Relaxed structures from a DFT study of gaseous AuCl3; name: gold trichloride

They can include metastable forms and fragments. An ion may have rearranged or come apart. Learned potentials proposed many of the starting structures.

The neutral form of AuCl3 (1 Au and 3 Cl atoms, singlet), relaxed in ωB97X-D3(BJ):
4
pbc="F F F"
Au 0.088 -0.268 0.35
Cl -0.345 1.044 -1.372
Cl -1.897 0.028 1.335
Cl 2.155 -0.804 -0.313

The cation of AuCl3 (1 Au and 3 Cl atoms, charge +1, doublet), relaxed in ωB97X-D3(BJ):
4
pbc="F F F"
Au -0.809 0.153 0.307
Cl 0.708 0.348 -1.453
Cl -2.283 -0.008 1.937
Cl 2.384 -0.494 -0.791

The anion of AuCl3 (1 Au and 3 Cl atoms, charge -1, doublet), relaxed in ωB97X-D3(BJ):
4
pbc="F F F"
Au 0.127 -0.132 0.378
Cl -0.602 0.614 -1.78
Cl -1.829 0.2 1.556
Cl 2.303 -0.682 -0.155
